Relaxed surfaces of Zr13C18Nb6O2 (R-3m)

Miller indices refer to the conventional cell with roughly a = 3.3 Å, c = 155.6 Å. A slab's termination, or an adsorbate's site, needn't be the most stable one. Unless it was free, the lattice is the bulk crystal's, which may come from another functional.

A (0001) slab (18 C, 6 Nb, 2 O and 13 Zr atoms), relaxed in r2SCAN:
39
Lattice="3.2779 0 0 -1.6389 2.8387 0 0 0 64.9767" pbc="T T F"
O 0 0 7.46
Zr 0 1.892 8.384
C 1.639 0.946 9.79
Zr 0 0 11.161
C 0 1.892 12.536
Zr 1.639 0.946 13.903
C 0 0 15.287
Zr 0 1.892 16.638
C 1.639 0.946 18.036
Nb 0 0 19.295
C 0 1.892 20.549
Zr 1.639 0.946 21.933
C 0 0 23.315
Nb 0 1.892 24.569
C 1.639 0.946 25.828
Zr 0 0 27.212
C 0 1.892 28.591
Nb 1.639 0.946 29.848
C 0 0 31.107
Zr 0 1.892 32.488
C 1.639 0.946 33.869
Nb 0 0 35.128
C 0 1.892 36.386
Zr 1.639 0.946 37.765
C 0 0 39.149
Nb 0 1.892 40.408
C 1.639 0.946 41.661
Zr 0 0 43.044
C 0 1.892 44.428
Nb 1.639 0.946 45.681
C 0 0 46.941
Zr 0 1.892 48.339
C 1.639 0.946 49.69
Zr 0 0 51.073
C 0 1.892 52.441
Zr 1.639 0.946 53.816
C 0 0 55.187
Zr 0 1.892 56.593
O 1.639 0.946 57.516
